Relaxed crystal structures

CsZn2(BO3)Cl2 (R32), relaxed in r2SCAN+rVV10:
{"group": "R32", "cell": {"a": 4.985, "c": 28.463}, "sites": [["Cs", "3a", 0, 0, 0], ["Zn", "6c", 0, 0, 0.1906], ["B", "3b", 0, 0, 0.5], ["O", "9e", 0.2758, 0, 0.5], ["Cl", "6c", 0, 0, 0.2698]]}

CsBe2(BO3)F2 (R32), relaxed in r2SCAN+rVV10:
{"group": "R32", "cell": {"a": 4.455, "c": 20.919}, "sites": [["Cs", "3a", 0, 0, 0], ["Be", "6c", 0, 0, 0.1929], ["B", "3b", 0, 0, 0.5], ["O", "9e", 0.3081, 0, 0.5], ["F", "6c", 0, 0, 0.2659]]}

KBe2(BO3)F2 (R32), relaxed in r2SCAN+rVV10:
{"group": "R32", "cell": {"a": 4.426, "c": 17.821}, "sites": [["K", "3a", 0, 0, 0], ["Be", "6c", 0, 0, 0.1988], ["B", "3b", 0, 0, 0.5], ["O", "9e", 0.3095, 0, 0.5], ["F", "6c", 0, 0, 0.2838]]}

NaBe2(BO3)F2 (R32), relaxed in r2SCAN+rVV10:
{"group": "R32", "cell": {"a": 4.406, "c": 15.104}, "sites": [["Na", "3a", 0, 0, 0], ["Be", "6c", 0, 0, 0.206], ["B", "3b", 0, 0, 0.5], ["O", "9e", 0.311, 0, 0.5], ["F", "6c", 0, 0, 0.3055]]}

NaBe2(BO3)F2 (C2), relaxed in r2SCAN+rVV10:
{"group": "C2", "cell": {"a": 12.217, "b": 8.659, "c": 7.579, "beta": 114.36}, "sites": [["Na", "2a", 0, 0.005, 0], ["Na", "2b", 0, 0.2682, 0.5], ["Na", "2a", 0, 0.4048, 0], ["Na", "2b", 0, 0.8587, 0.5], ["B", "4c", 0.2753, -0.0011, 0.5162], ["B", "4c", 0.292, 0.2574, 0.0268], ["O", "4c", 0.2789, 0.1562, 0.5162], ["O", "4c", 0.2603, 0.9233, 0.6637], ["O", "4c", 0.2798, 0.9166, 0.3646], ["O", "4c", 0.2666, 0.4132, 1.0082], ["O", "4c", 0.3029, 0.1788, 0.1901], ["O", "4c", 0.2996, 0.1767, 0.8765], ["Be", "4c", 0.3221, 0.9905, 0.204], ["Be", "4c", 0.2164, 0.0215, 0.8058], ["Be", "4c", 0.3155, 0.2681, 0.7023], ["Be", "4c", 0.2246, 0.2384, 0.3061], ["F", "4c", 0.4524, 0.9478, 0.2532], ["F", "4c", 0.086, 0.0667, 0.6955], ["F", "4c", 0.4425, 0.3295, 0.7578], ["F", "4c", 0.0937, 0.2001, 0.1882]]}

LiBe2(BO3)F2 (C2), relaxed in r2SCAN+rVV10:
{"group": "C2", "cell": {"a": 11.766, "b": 8.447, "c": 7.492, "beta": 116.62}, "sites": [["Li", "2a", 0, 0.005, 0], ["Li", "2b", 0, 0.2674, 0.5], ["Li", "2a", 0, 0.3388, 0], ["Li", "2b", 0, 0.926, 0.5], ["B", "4c", 0.2896, 0.9897, 0.527], ["B", "4c", 0.3117, 0.2563, 0.0413], ["O", "4c", 0.2946, 0.1505, 0.526], ["O", "4c", 0.2626, 0.9157, 0.6666], ["O", "4c", 0.2969, 0.9036, 0.3765], ["O", "4c", 0.2756, 0.4136, 0.015], ["O", "4c", 0.3286, 0.1735, 0.2084], ["O", "4c", 0.3173, 0.1742, 0.8878], ["Be", "4c", 0.3337, 0.978, 0.2059], ["Be", "4c", 0.222, 0.0241, 0.8066], ["Be", "4c", 0.3221, 0.2705, 0.7072], ["Be", "4c", 0.2381, 0.2273, 0.3078], ["F", "4c", 0.4629, 0.912, 0.2369], ["F", "4c", 0.0876, 0.0879, 0.6758], ["F", "4c", 0.4471, 0.3612, 0.767], ["F", "4c", 0.1034, 0.174, 0.1613]]}

LiBe2(BO3)F2 (P1), relaxed in r2SCAN+rVV10:
{"group": "P1", "cell": {"a": 7.365, "b": 7.36, "c": 7.571, "alpha": 67.33, "beta": 67.24, "gamma": 70.17}, "sites": [["Li", "1a", 0, 0, 0], ["Li", "1a", 0.0387, 0.915, 0.4329], ["Li", "1a", 0.2859, 0.6409, 0.9386], ["Li", "1a", 0.3516, 0.5854, 0.3789], ["Be", "1a", -0.0208, 0.3291, 0.1463], ["Be", "1a", 0.0251, 0.4551, 0.7409], ["Be", "1a", 0.2699, 0.1157, 0.6373], ["Be", "1a", 0.3363, 0.2663, 0.2319], ["Be", "1a", 0.5, 0.9327, 0.1189], ["Be", "1a", 0.6283, 0.9786, 0.7165], ["Be", "1a", 0.6736, 0.6064, 0.6575], ["Be", "1a", 0.8226, 0.666, 0.2531], ["B", "1a", -0.0283, 0.3487, 0.4844], ["B", "1a", 0.3153, 0.2209, 0.9064], ["B", "1a", 0.5837, 0.9644, 0.4023], ["B", "1a", 0.7408, 0.6469, 0.9603], ["O", "1a", 0.1662, 0.2296, 0.4565], ["O", "1a", 0.2101, 0.2639, 0.7738], ["O", "1a", 0.2282, 0.3027, 0.0646], ["O", "1a", 0.4882, 0.0737, 0.8991], ["O", "1a", 0.5119, 0.0557, 0.5504], ["O", "1a", 0.5206, 0.0643, 0.2345], ["O", "1a", 0.6546, 0.7284, 0.8082], ["O", "1a", 0.6822, 0.7374, 0.1079], ["O", "1a", 0.7027, 0.7717, 0.43], ["O", "1a", 0.8786, 0.4208, 0.6474], ["O", "1a", 0.884, 0.421, 0.3325], ["O", "1a", 0.8972, 0.4817, 0.9598], ["F", "1a", 0.0254, 0.7327, 0.1347], ["F", "1a", 0.1143, 0.6368, 0.5832], ["F", "1a", 0.1934, 0.9235, 0.7808], ["F", "1a", 0.3016, 0.8565, 0.2453], ["F", "1a", 0.4024, 0.4627, 0.1851], ["F", "1a", 0.4772, 0.5387, 0.7238], ["F", "1a", 0.8388, 1.0211, 0.6294], ["F", "1a", 0.9401, 0.116, 0.2006]]}

KBe2(BO3)F2 (R-3c), relaxed in r2SCAN+rVV10:
{"group": "R-3c", "cell": {"a": 4.426, "c": 35.639}, "sites": [["K", "6b", 0, 0, 0], ["Be", "12c", 0, 0, 0.0994], ["B", "6a", 0, 0, 0.25], ["O", "18e", 0.3095, 0, 0.25], ["F", "12c", 0, 0, 0.1419]]}

NaBe2(BO3)Cl2 (R32), relaxed in r2SCAN+rVV10:
{"group": "R32", "cell": {"a": 4.404, "c": 23.584}, "sites": [["Na", "3a", 0, 0, 0], ["Be", "6c", 0, 0, 0.1884], ["B", "3b", 0, 0, 0.5], ["O", "9e", 0.3103, 0, 0.5], ["Cl", "6c", 0, 0, 0.2766]]}

KBe2(BO3)Cl2 (R32), relaxed in r2SCAN+rVV10:
{"group": "R32", "cell": {"a": 4.437, "c": 25.593}, "sites": [["K", "3a", 0, 0, 0], ["Be", "6c", 0, 0, 0.186], ["B", "3b", 0, 0, 0.5], ["O", "9e", 0.3091, 0, 0.5], ["Cl", "6c", 0, 0, 0.2676]]}

LiBe2(BO3)Cl2 (R3), relaxed in r2SCAN+rVV10:
{"group": "R3", "cell": {"a": 4.395, "c": 24.541}, "sites": [["Li", "3a", 0, 0, 0.6235], ["Be", "3a", 0, 0, 0.1712], ["Be", "3a", 0, 0, 0.7966], ["B", "3a", 0, 0, 0.4847], ["O", "9b", 0.31, -0.0011, 0.4859], ["Cl", "3a", 0, 0, 0.2595], ["Cl", "3a", 0, 0, 0.7142]]}

LiBe2(BO3)Cl2 (C2), relaxed in r2SCAN+rVV10:
{"group": "C2", "cell": {"a": 7.574, "b": 4.4, "c": 8.044, "beta": 107.3}, "sites": [["Li", "2a", 0, 0, 0], ["Be", "4c", 0.1875, 0.1214, 0.5674], ["B", "2b", 0, 0.6222, 0.5], ["O", "2b", 0, 0.3121, 0.5], ["O", "4c", 0.1547, 0.7786, 0.4973], ["Cl", "4c", 0.2301, 0.6103, 0.1615]]}

TlBe2(BO3)F2 (R32), relaxed in r2SCAN+rVV10:
{"group": "R32", "cell": {"a": 4.438, "c": 19.099}, "sites": [["Tl", "3a", 0, 0, 0], ["Be", "6c", 0, 0, 0.1957], ["B", "3b", 0, 0, 0.5], ["O", "9e", 0.3089, 0, 0.5], ["F", "6c", 0, 0, 0.2758]]}
